Relaxed point defects in Sc2In2S (R-3m)

Each is one defect in a periodic cell, named by the atoms that it adds and removes. Nearby atoms may have rearranged, and its site needn't be the most stable one. Unless it was free, the lattice is the bulk crystal's, which may come from another functional.

One In vacancy (In19S10Sc20, net moment 0.7 μB), relaxed in r2SCAN:
49
Lattice="8.815 -3.0536 0 -3.526 2.0357 -10.4863 3.526 10.1787 10.4863" pbc="T T T"
S -3.513 2.056 -10.458
Sc 3.558 0.018 -8.922
In 5.431 1.169 -6.65
In -0.104 4.154 -6.65
In 5.054 0.927 -3.872
In 0.285 3.903 -3.868
In 7.059 4.299 -3.869
In 7.138 -2.014 -3.828
In 3.575 4.067 -3.842
In 1.767 7.086 -3.848
In 1.757 1.006 -3.725
Sc 7.088 2.02 -1.593
Sc 5.326 -1.013 -1.487
Sc 0.025 2.046 -1.471
Sc 3.548 2.042 -1.497
Sc 1.808 5.104 -1.504
Sc 5.312 5.096 -1.504
Sc 0.045 8.182 -1.521
Sc 3.562 8.17 -1.498
S 3.577 0.007 0.039
S 7.071 0.019 0.014
S 5.343 3.04 -0.017
S 1.799 3.068 0.003
S 0.014 6.12 -0.049
S 3.556 6.129 -0.004
S 7.083 6.118 -0.02
S 1.807 9.175 0.026
S 5.317 9.189 0.032
Sc 1.797 1.035 1.51
Sc 8.851 1.044 1.48
Sc 3.574 4.086 1.479
Sc 7.09 4.097 1.488
Sc 1.771 7.112 1.504
Sc 5.326 7.131 1.492
Sc 8.834 7.131 1.496
Sc 5.324 1.045 1.554
Sc 3.548 10.188 1.567
In 7.321 2.159 3.835
In 1.84 5.045 3.813
In 5.294 5.026 3.817
In 8.875 5.174 3.831
In 7.041 7.936 3.846
In 3.581 7.956 3.85
In 1.575 11.365 3.852
In 8.836 5.107 6.658
In 7.027 8.182 6.659
In 3.623 8.294 6.654
Sc 10.598 6.125 8.998
Sc 5.323 9.183 9.023
